Relaxed crystal structures

Cu8CoV7O32 (Fmm2), relaxed in r2SCAN+U+rVV10:
{"group": "Fmm2", "cell": {"a": 11.183, "b": 12.232, "c": 14.916}, "sites": [["Cu", "8d", 0.1249, 0, 0], ["Cu", "8d", 0.1249, 0, 0.4991], ["Cu", "16e", 0.1255, 0.2481, 0.2475], ["Co", "4a", 0, 0, 0.7411], ["V", "4a", 0, 0, 0.2304], ["V", "8b", 0.25, 0.25, 0.4798], ["V", "8c", 0, 0.25, 0.0185], ["V", "8d", 0.2488, 0, 0.7684], ["O", "8c", 0, 0.0968, 0.49], ["O", "8c", 0, 0.0967, 0.9909], ["O", "8c", 0, 0.1519, 0.2568], ["O", "8c", 0, 0.1575, 0.7567], ["O", "8d", 0.1155, 0, 0.6652], ["O", "8d", 0.1213, 0, 0.1655], ["O", "8d", 0.1221, 0, 0.8319], ["O", "8d", 0.1331, 0, 0.3352], ["O", "16e", 0.1206, 0.2499, 0.0839], ["O", "16e", 0.1296, 0.2498, 0.4145], ["O", "16e", 0.2473, 0.1507, 0.7408], ["O", "16e", 0.25, 0.0966, 0.0087]]}

Cu7RuV8O32 (P1), relaxed in r2SCAN+U+rVV10:
{"group": "P1", "cell": {"a": 8.417, "b": 9.181, "c": 9.216, "alpha": 103.13, "beta": 64.95, "gamma": 65.15}, "sites": [["Ru", "1a", 0.75, 0.3463, 0.1509], ["Cu", "1a", 0.7503, 0.6242, 0.3726], ["Cu", "1a", 0.2493, 0.1323, 0.3761], ["Cu", "1a", 0.2509, 0.3703, 0.6254], ["Cu", "1a", 0.7505, 0.8733, 0.6215], ["Cu", "1a", 0.7506, 0.1257, 0.8698], ["Cu", "1a", 0.2491, 0.6313, 0.8661], ["Cu", "1a", 0.2471, 0.875, 0.1358], ["V", "1a", 0.7491, 0.2708, 0.5348], ["V", "1a", 0.2302, 0.7338, 0.5205], ["V", "1a", 0.269, 0.0036, 0.716], ["V", "1a", 0.7309, 0.5111, 0.7937], ["V", "1a", 0.7501, 0.7728, 0.992], ["V", "1a", 0.2705, 0.2122, 0.0004], ["V", "1a", 0.2316, 0.5256, 0.2312], ["V", "1a", 0.7635, 0.973, 0.2585], ["O", "1a", 0.5543, 0.5899, 0.3387], ["O", "1a", 0.4542, 0.3922, 0.6407], ["O", "1a", 0.4467, 0.1616, 0.3942], ["O", "1a", 0.5552, 0.8448, 0.6055], ["O", "1a", 0.7504, 0.2315, 0.2731], ["O", "1a", 0.2489, 0.7879, 0.7023], ["O", "1a", 0.7479, 0.4545, 0.5406], ["O", "1a", 0.244, 0.5441, 0.4724], ["O", "1a", 0.0552, 0.3516, 0.5964], ["O", "1a", 0.9482, 0.1493, 0.9117], ["O", "1a", 0.9448, 0.9019, 0.6385], ["O", "1a", 0.0484, 0.5903, 0.8516], ["O", "1a", 0.2528, 0.9693, 0.5407], ["O", "1a", 0.7448, 0.523, 0.9701], ["O", "1a", 0.247, 0.2038, 0.7902], ["O", "1a", 0.747, 0.2906, 0.7265], ["O", "1a", 0.5563, 0.0944, 0.8344], ["O", "1a", 0.4513, 0.9023, 0.163], ["O", "1a", 0.4535, 0.6487, 0.9021], ["O", "1a", 0.5524, 0.3483, 0.1092], ["O", "1a", 0.7482, 0.7093, 0.8002], ["O", "1a", 0.25, 0.2918, 0.1997], ["O", "1a", 0.751, 0.959, 0.0338], ["O", "1a", 0.2554, 0.0364, 0.9718], ["O", "1a", 0.0424, 0.8651, 0.0966], ["O", "1a", 0.9455, 0.6533, 0.4066], ["O", "1a", 0.9459, 0.3942, 0.1414], ["O", "1a", 0.0462, 0.1038, 0.3625], ["O", "1a", 0.2499, 0.475, 0.0389], ["O", "1a", 0.7507, 0.0455, 0.451], ["O", "1a", 0.2563, 0.7028, 0.2833], ["O", "1a", 0.7557, 0.7891, 0.2173]]}

Cu7RuV8O32 (P1), relaxed in HSE06+D3:
{"group": "P1", "cell": {"a": 8.327, "b": 9.257, "c": 9.153, "alpha": 104.4, "beta": 65.44, "gamma": 65.47}, "sites": [["Ru", "1a", 0.7493, 0.3857, 0.1213], ["Cu", "1a", 0.7495, 0.6299, 0.38], ["Cu", "1a", 0.2484, 0.1215, 0.3691], ["Cu", "1a", 0.2513, 0.3721, 0.6258], ["Cu", "1a", 0.7498, 0.8717, 0.6237], ["Cu", "1a", 0.7498, 0.1162, 0.88], ["Cu", "1a", 0.2532, 0.63, 0.8752], ["Cu", "1a", 0.25, 0.8736, 0.1253], ["V", "1a", 0.7393, 0.2842, 0.4698], ["V", "1a", 0.2315, 0.736, 0.5275], ["V", "1a", 0.2548, 0.0164, 0.7246], ["V", "1a", 0.7618, 0.4581, 0.7658], ["V", "1a", 0.7642, 0.7558, 0.98], ["V", "1a", 0.2669, 0.2203, 0.0085], ["V", "1a", 0.2457, 0.5194, 0.2296], ["V", "1a", 0.7374, 0.9834, 0.2626], ["O", "1a", 0.5522, 0.6159, 0.3483], ["O", "1a", 0.4538, 0.4085, 0.6505], ["O", "1a", 0.4473, 0.151, 0.3847], ["O", "1a", 0.5579, 0.8392, 0.6058], ["O", "1a", 0.7465, 0.2624, 0.278], ["O", "1a", 0.2445, 0.7941, 0.7077], ["O", "1a", 0.7566, 0.4548, 0.5424], ["O", "1a", 0.2503, 0.5455, 0.4757], ["O", "1a", 0.0484, 0.3385, 0.5975], ["O", "1a", 0.9507, 0.151, 0.9065], ["O", "1a", 0.9444, 0.8982, 0.6412], ["O", "1a", 0.054, 0.596, 0.8646], ["O", "1a", 0.249, 0.9721, 0.5448], ["O", "1a", 0.7511, 0.511, 0.9726], ["O", "1a", 0.2533, 0.2026, 0.7833], ["O", "1a", 0.7446, 0.2895, 0.7257], ["O", "1a", 0.5554, 0.0926, 0.8361], ["O", "1a", 0.4423, 0.894, 0.1601], ["O", "1a", 0.4468, 0.6556, 0.9005], ["O", "1a", 0.5486, 0.3501, 0.1092], ["O", "1a", 0.7572, 0.7001, 0.8014], ["O", "1a", 0.2504, 0.2904, 0.204], ["O", "1a", 0.7547, 0.9472, 0.0304], ["O", "1a", 0.2438, 0.0514, 0.9751], ["O", "1a", 0.0583, 0.8547, 0.0877], ["O", "1a", 0.941, 0.6484, 0.4131], ["O", "1a", 0.9467, 0.4203, 0.1494], ["O", "1a", 0.0541, 0.0948, 0.3466], ["O", "1a", 0.2557, 0.4697, 0.0417], ["O", "1a", 0.7473, 0.0601, 0.442], ["O", "1a", 0.2509, 0.7013, 0.2876], ["O", "1a", 0.7455, 0.7992, 0.2289]]}

Cu7FeV8O32 (Cm), relaxed in r2SCAN+U+rVV10:
{"group": "Cm", "cell": {"a": 11.24, "b": 12.291, "c": 9.223, "beta": 127.53}, "sites": [["Cu", "2a", 0, 0, 0], ["Cu", "2a", 0.2465, 0, 0.9999], ["Cu", "2a", 0.5026, 0, 0.0037], ["Cu", "4b", 0.0002, 0.25, 0.5006], ["Cu", "4b", 0.2485, 0.2497, 0.4972], ["Fe", "2a", 0.7477, 0, 0.9897], ["V", "2a", 0.0993, 0, 0.4533], ["V", "2a", 0.3958, 0, 0.5461], ["V", "2a", 0.607, 0, 0.466], ["V", "2a", 0.8885, 0, 0.5323], ["V", "4b", 0.1042, 0.2502, 0.9604], ["V", "4b", 0.3918, 0.2418, 0.0377], ["O", "2a", 0.0761, 0, 0.6576], ["O", "2a", 0.1654, 0, 0.3332], ["O", "2a", 0.3426, 0, 0.6773], ["O", "2a", 0.4219, 0, 0.3356], ["O", "2a", 0.5873, 0, 0.6849], ["O", "2a", 0.6592, 0, 0.3295], ["O", "2a", 0.8438, 0, 0.6733], ["O", "2a", 0.9121, 0, 0.307], ["O", "4b", 0.0805, 0.2515, 0.1677], ["O", "4b", 0.1305, 0.1526, 0.5115], ["O", "4b", 0.1318, 0.0967, 0.016], ["O", "4b", 0.1341, 0.3468, 0.5181], ["O", "4b", 0.1346, 0.4014, 0.0049], ["O", "4b", 0.1606, 0.2484, 0.8287], ["O", "4b", 0.3422, 0.2497, 0.1743], ["O", "4b", 0.3647, 0.3469, 0.4797], ["O", "4b", 0.3656, 0.0974, 0.9922], ["O", "4b", 0.3691, 0.1525, 0.4882], ["O", "4b", 0.3686, 0.4029, 0.9865], ["O", "4b", 0.4177, 0.2491, 0.8247]]}

Cu7FeV8O32 (C2/m), relaxed in HSE06+D3:
{"group": "C2/m", "cell": {"a": 11.114, "b": 12.25, "c": 9.249, "beta": 126.91}, "sites": [["Cu", "2a", 0, 0, 0], ["Cu", "4f", 0.25, 0.25, 0.5], ["Cu", "4h", 0, 0.2496, 0.5], ["Cu", "4i", 0.2556, 0, 0.0019], ["Fe", "2b", 0, 0.5, 0], ["V", "4i", 0.149, 0, 0.5476], ["V", "4i", 0.3583, 0, 0.465], ["V", "8j", 0.146, 0.2406, 0.0396], ["O", "4i", 0.0876, 0, 0.6691], ["O", "4i", 0.1742, 0, 0.3407], ["O", "4i", 0.3356, 0, 0.6859], ["O", "4i", 0.4092, 0, 0.3314], ["O", "8j", 0.089, 0.2471, 0.1683], ["O", "8j", 0.1173, 0.4038, 0.9915], ["O", "8j", 0.1177, 0.346, 0.4856], ["O", "8j", 0.1217, 0.1534, 0.493], ["O", "8j", 0.1295, 0.097, 0.9942], ["O", "8j", 0.1693, 0.2499, 0.8303]]}

Cu8MnV7O32 (Cm), relaxed in r2SCAN+U+rVV10:
{"group": "Cm", "cell": {"a": 11.187, "b": 12.214, "c": 9.314, "beta": 126.67}, "sites": [["Cu", "2a", 0, 0, 0], ["Cu", "2a", 0.2426, 0, 0.9859], ["Cu", "2a", 0.4978, 0, 0.9964], ["Cu", "2a", 0.7433, 0, 0.987], ["Cu", "4b", 0.2389, 0.2502, 0.4793], ["Cu", "4b", 0.4972, 0.2493, 0.4957], ["Mn", "2a", 0.3662, 0, 0.4822], ["V", "2a", 0.1452, 0, 0.5205], ["V", "2a", 0.6488, 0, 0.5334], ["V", "2a", 0.8575, 0, 0.4486], ["V", "4b", 0.1445, 0.2499, 0.0304], ["V", "4b", 0.3549, 0.2505, 0.951], ["O", "2a", 0.073, 0, 0.6411], ["O", "2a", 0.1655, 0, 0.3334], ["O", "2a", 0.3307, 0, 0.6673], ["O", "2a", 0.4012, 0, 0.3194], ["O", "2a", 0.5816, 0, 0.6572], ["O", "2a", 0.6681, 0, 0.3325], ["O", "2a", 0.8298, 0, 0.6732], ["O", "2a", 0.895, 0, 0.304], ["O", "4b", 0.0769, 0.2503, 0.1521], ["O", "4b", 0.1103, 0.154, 0.4731], ["O", "4b", 0.1096, 0.3483, 0.472], ["O", "4b", 0.1113, 0.4031, 0.9737], ["O", "4b", 0.1118, 0.0968, 0.9743], ["O", "4b", 0.1664, 0.25, 0.8296], ["O", "4b", 0.3266, 0.2496, 0.1702], ["O", "4b", 0.3763, 0.3465, 0.5041], ["O", "4b", 0.3784, 0.0967, 0.0084], ["O", "4b", 0.3795, 0.1533, 0.5118], ["O", "4b", 0.3791, 0.403, 0.009], ["O", "4b", 0.3981, 0.2503, 0.8115]]}

Cu8NiV7O32 (Cm), relaxed in r2SCAN+U+rVV10:
{"group": "Cm", "cell": {"a": 12.184, "b": 11.174, "c": 9.389, "beta": 127.69}, "sites": [["Cu", "4b", 0, 0.1244, 0], ["Cu", "4b", 0.0013, 0.3736, 0.0038], ["Cu", "4b", 0.0011, 0.375, 0.4949], ["Cu", "4b", 0.0015, 0.1247, 0.4961], ["Ni", "2a", 0.7485, 0, 0.9956], ["V", "2a", 0.2343, 0, 0.4586], ["V", "2a", 0.2669, 0, 0.0346], ["V", "2a", 0.7339, 0, 0.4569], ["V", "4b", 0.2294, 0.2499, 0.9555], ["V", "4b", 0.2708, 0.2498, 0.5374], ["O", "2a", 0.0803, 0, 0.9663], ["O", "2a", 0.0944, 0, 0.4891], ["O", "2a", 0.4109, 0, 0.0144], ["O", "2a", 0.4212, 0, 0.5299], ["O", "2a", 0.5822, 0, 0.9709], ["O", "2a", 0.5905, 0, 0.4811], ["O", "2a", 0.9221, 0, 0.0359], ["O", "2a", 0.9219, 0, 0.532], ["O", "4b", 0.0816, 0.2497, 0.4613], ["O", "4b", 0.0891, 0.2501, 0.9812], ["O", "4b", 0.1767, 0.1294, 0.8257], ["O", "4b", 0.1767, 0.3762, 0.8257], ["O", "4b", 0.1804, 0.3783, 0.3273], ["O", "4b", 0.1807, 0.1218, 0.3297], ["O", "4b", 0.3182, 0.3803, 0.1607], ["O", "4b", 0.3197, 0.1226, 0.1629], ["O", "4b", 0.3235, 0.3719, 0.666], ["O", "4b", 0.3251, 0.1288, 0.6677], ["O", "4b", 0.4099, 0.2501, 0.5053], ["O", "4b", 0.415, 0.2536, 0.0311]]}

Cu7TiV8O32 (P1), relaxed in r2SCAN+U+rVV10:
{"group": "P1", "cell": {"a": 8.333, "b": 9.281, "c": 9.309, "alpha": 105.45, "beta": 65.57, "gamma": 66.14}, "sites": [["Ti", "1a", 0.75, 0.3342, 0.1619], ["Cu", "1a", 0.7498, 0.6268, 0.372], ["Cu", "1a", 0.2499, 0.1276, 0.3798], ["Cu", "1a", 0.25, 0.375, 0.6251], ["Cu", "1a", 0.75, 0.8734, 0.6255], ["Cu", "1a", 0.7499, 0.1276, 0.8707], ["Cu", "1a", 0.2508, 0.6185, 0.8739], ["Cu", "1a", 0.2505, 0.8747, 0.1242], ["V", "1a", 0.76, 0.2735, 0.5043], ["V", "1a", 0.2462, 0.7374, 0.528], ["V", "1a", 0.2549, 0.0208, 0.732], ["V", "1a", 0.7398, 0.4964, 0.7908], ["V", "1a", 0.7407, 0.7808, 0.9971], ["V", "1a", 0.2522, 0.2336, 0.0251], ["V", "1a", 0.246, 0.5268, 0.2355], ["V", "1a", 0.7599, 0.9805, 0.2673], ["O", "1a", 0.5556, 0.5939, 0.3487], ["O", "1a", 0.4455, 0.3978, 0.653], ["O", "1a", 0.4446, 0.1621, 0.3957], ["O", "1a", 0.5575, 0.8365, 0.6049], ["O", "1a", 0.7539, 0.2135, 0.2871], ["O", "1a", 0.2435, 0.7791, 0.7111], ["O", "1a", 0.7525, 0.4567, 0.5314], ["O", "1a", 0.2461, 0.5476, 0.4571], ["O", "1a", 0.0551, 0.3475, 0.6005], ["O", "1a", 0.9458, 0.1451, 0.9059], ["O", "1a", 0.9426, 0.9125, 0.6433], ["O", "1a", 0.0558, 0.5867, 0.8562], ["O", "1a", 0.2554, 0.9529, 0.5428], ["O", "1a", 0.7413, 0.5284, 0.9708], ["O", "1a", 0.2556, 0.203, 0.7752], ["O", "1a", 0.7496, 0.2925, 0.7084], ["O", "1a", 0.5575, 0.1017, 0.8392], ["O", "1a", 0.4473, 0.906, 0.1589], ["O", "1a", 0.4495, 0.6443, 0.8966], ["O", "1a", 0.5533, 0.3391, 0.1041], ["O", "1a", 0.7537, 0.6997, 0.7988], ["O", "1a", 0.2486, 0.2777, 0.2086], ["O", "1a", 0.754, 0.9571, 0.0284], ["O", "1a", 0.2479, 0.0451, 0.958], ["O", "1a", 0.0527, 0.8462, 0.0907], ["O", "1a", 0.9422, 0.6477, 0.409], ["O", "1a", 0.944, 0.4018, 0.152], ["O", "1a", 0.0517, 0.1019, 0.3555], ["O", "1a", 0.2506, 0.455, 0.0448], ["O", "1a", 0.7503, 0.0339, 0.4557], ["O", "1a", 0.2511, 0.7072, 0.2751], ["O", "1a", 0.7464, 0.7972, 0.2128]]}

Cu8V7ReO32 (Cm), relaxed in r2SCAN+U+rVV10:
{"group": "Cm", "cell": {"a": 11.322, "b": 12.234, "c": 9.369, "beta": 127.17}, "sites": [["Cu", "2a", 0, 0, 0], ["Cu", "2a", 0.2447, 0, 0.9895], ["Cu", "2a", 0.4959, 0, 0.9921], ["Cu", "2a", 0.7451, 0, 0.9908], ["Cu", "4b", 0.2417, 0.2473, 0.4848], ["Cu", "4b", 0.493, 0.2517, 0.4919], ["V", "2a", 0.1397, 0, 0.5267], ["V", "2a", 0.3482, 0, 0.452], ["V", "2a", 0.8614, 0, 0.4509], ["V", "4b", 0.1446, 0.25, 0.0314], ["V", "4b", 0.3545, 0.2499, 0.9513], ["Re", "2a", 0.6408, 0, 0.5274], ["O", "2a", 0.0751, 0, 0.6501], ["O", "2a", 0.1633, 0, 0.3212], ["O", "2a", 0.3242, 0, 0.6591], ["O", "2a", 0.4097, 0, 0.3247], ["O", "2a", 0.5872, 0, 0.668], ["O", "2a", 0.6645, 0, 0.3358], ["O", "2a", 0.8323, 0, 0.6788], ["O", "2a", 0.8954, 0, 0.3059], ["O", "4b", 0.0787, 0.2505, 0.1528], ["O", "4b", 0.1067, 0.1496, 0.4764], ["O", "4b", 0.1121, 0.4035, 0.975], ["O", "4b", 0.1135, 0.0964, 0.9772], ["O", "4b", 0.1138, 0.3489, 0.4904], ["O", "4b", 0.1675, 0.25, 0.8306], ["O", "4b", 0.3262, 0.2495, 0.1691], ["O", "4b", 0.3733, 0.35, 0.4938], ["O", "4b", 0.3785, 0.0964, 0.007], ["O", "4b", 0.379, 0.4033, 0.0086], ["O", "4b", 0.3803, 0.1494, 0.503], ["O", "4b", 0.3976, 0.2509, 0.8127]]}

Cu8V7MoO32 (P1), relaxed in r2SCAN+U+rVV10:
{"group": "P1", "cell": {"a": 8.332, "b": 9.355, "c": 9.354, "alpha": 105.92, "beta": 66.37, "gamma": 65.54}, "sites": [["Cu", "1a", 0.75, 0.375, 0.125], ["Cu", "1a", 0.7499, 0.6281, 0.3729], ["Cu", "1a", 0.2529, 0.1216, 0.3757], ["Cu", "1a", 0.2471, 0.3716, 0.6214], ["Cu", "1a", 0.75, 0.8745, 0.626], ["Cu", "1a", 0.75, 0.1259, 0.8744], ["Cu", "1a", 0.2464, 0.6228, 0.8806], ["Cu", "1a", 0.2528, 0.8745, 0.1274], ["Mo", "1a", 0.7421, 0.2752, 0.4867], ["V", "1a", 0.2504, 0.7325, 0.5234], ["V", "1a", 0.2493, 0.0226, 0.7342], ["V", "1a", 0.7404, 0.4923, 0.7837], ["V", "1a", 0.7591, 0.7647, 0.9786], ["V", "1a", 0.2508, 0.2331, 0.0217], ["V", "1a", 0.2493, 0.523, 0.2335], ["V", "1a", 0.7617, 0.972, 0.2616], ["O", "1a", 0.5563, 0.6062, 0.3377], ["O", "1a", 0.4433, 0.3912, 0.6527], ["O", "1a", 0.444, 0.1564, 0.3965], ["O", "1a", 0.5571, 0.8414, 0.6021], ["O", "1a", 0.7461, 0.2119, 0.2896], ["O", "1a", 0.2558, 0.7763, 0.704], ["O", "1a", 0.7405, 0.4691, 0.5388], ["O", "1a", 0.255, 0.5435, 0.457], ["O", "1a", 0.0559, 0.3541, 0.5855], ["O", "1a", 0.9434, 0.1431, 0.9135], ["O", "1a", 0.9427, 0.9091, 0.6486], ["O", "1a", 0.0517, 0.5899, 0.8454], ["O", "1a", 0.2446, 0.9614, 0.5498], ["O", "1a", 0.7574, 0.5274, 0.9571], ["O", "1a", 0.2444, 0.2082, 0.7833], ["O", "1a", 0.7564, 0.2936, 0.707], ["O", "1a", 0.5568, 0.1072, 0.8363], ["O", "1a", 0.4464, 0.8906, 0.1642], ["O", "1a", 0.4468, 0.6536, 0.909], ["O", "1a", 0.5571, 0.3412, 0.1017], ["O", "1a", 0.7427, 0.7101, 0.7994], ["O", "1a", 0.2555, 0.2788, 0.2023], ["O", "1a", 0.7474, 0.9554, 0.0367], ["O", "1a", 0.2553, 0.0438, 0.9574], ["O", "1a", 0.0527, 0.8585, 0.0993], ["O", "1a", 0.9433, 0.6445, 0.4126], ["O", "1a", 0.9429, 0.4093, 0.1482], ["O", "1a", 0.0597, 0.0937, 0.3476], ["O", "1a", 0.2452, 0.463, 0.0481], ["O", "1a", 0.7541, 0.0308, 0.4519], ["O", "1a", 0.244, 0.7087, 0.2848], ["O", "1a", 0.7572, 0.7884, 0.2073]]}

Cu8V7WO32 (P1), relaxed in r2SCAN+U+rVV10:
{"group": "P1", "cell": {"a": 8.336, "b": 9.344, "c": 9.345, "alpha": 105.82, "beta": 66.39, "gamma": 65.5}, "sites": [["Cu", "1a", 0.75, 0.375, 0.125], ["Cu", "1a", 0.7499, 0.6274, 0.3735], ["Cu", "1a", 0.254, 0.1222, 0.3746], ["Cu", "1a", 0.2474, 0.3724, 0.6208], ["Cu", "1a", 0.75, 0.8754, 0.625], ["Cu", "1a", 0.75, 0.1265, 0.8738], ["Cu", "1a", 0.2468, 0.6241, 0.8789], ["Cu", "1a", 0.254, 0.8747, 0.1264], ["W", "1a", 0.7439, 0.2719, 0.4867], ["V", "1a", 0.2507, 0.7326, 0.5218], ["V", "1a", 0.2493, 0.0226, 0.733], ["V", "1a", 0.7407, 0.4938, 0.7811], ["V", "1a", 0.7597, 0.7654, 0.9766], ["V", "1a", 0.2506, 0.2333, 0.0205], ["V", "1a", 0.2493, 0.5232, 0.2321], ["V", "1a", 0.7629, 0.973, 0.2583], ["O", "1a", 0.5564, 0.6071, 0.3367], ["O", "1a", 0.4429, 0.392, 0.6531], ["O", "1a", 0.4443, 0.1562, 0.3969], ["O", "1a", 0.557, 0.8429, 0.6009], ["O", "1a", 0.7458, 0.2137, 0.2878], ["O", "1a", 0.2561, 0.778, 0.7029], ["O", "1a", 0.7405, 0.47, 0.5391], ["O", "1a", 0.2556, 0.5437, 0.457], ["O", "1a", 0.0569, 0.3546, 0.5843], ["O", "1a", 0.9435, 0.1438, 0.9125], ["O", "1a", 0.9427, 0.9098, 0.6479], ["O", "1a", 0.0517, 0.5921, 0.8436], ["O", "1a", 0.2441, 0.9634, 0.549], ["O", "1a", 0.7587, 0.5294, 0.9544], ["O", "1a", 0.2437, 0.2092, 0.7842], ["O", "1a", 0.7569, 0.2935, 0.7063], ["O", "1a", 0.5568, 0.1081, 0.8353], ["O", "1a", 0.4476, 0.8912, 0.1628], ["O", "1a", 0.4474, 0.6543, 0.9081], ["O", "1a", 0.557, 0.3427, 0.1002], ["O", "1a", 0.7424, 0.7123, 0.7979], ["O", "1a", 0.256, 0.2802, 0.2012], ["O", "1a", 0.7472, 0.9571, 0.0369], ["O", "1a", 0.2557, 0.0439, 0.9577], ["O", "1a", 0.0539, 0.858, 0.0984], ["O", "1a", 0.9435, 0.6453, 0.4119], ["O", "1a", 0.9428, 0.4098, 0.1478], ["O", "1a", 0.0608, 0.0941, 0.3465], ["O", "1a", 0.2446, 0.465, 0.0474], ["O", "1a", 0.7557, 0.0331, 0.4507], ["O", "1a", 0.2437, 0.7096, 0.2852], ["O", "1a", 0.7583, 0.7897, 0.2058]]}
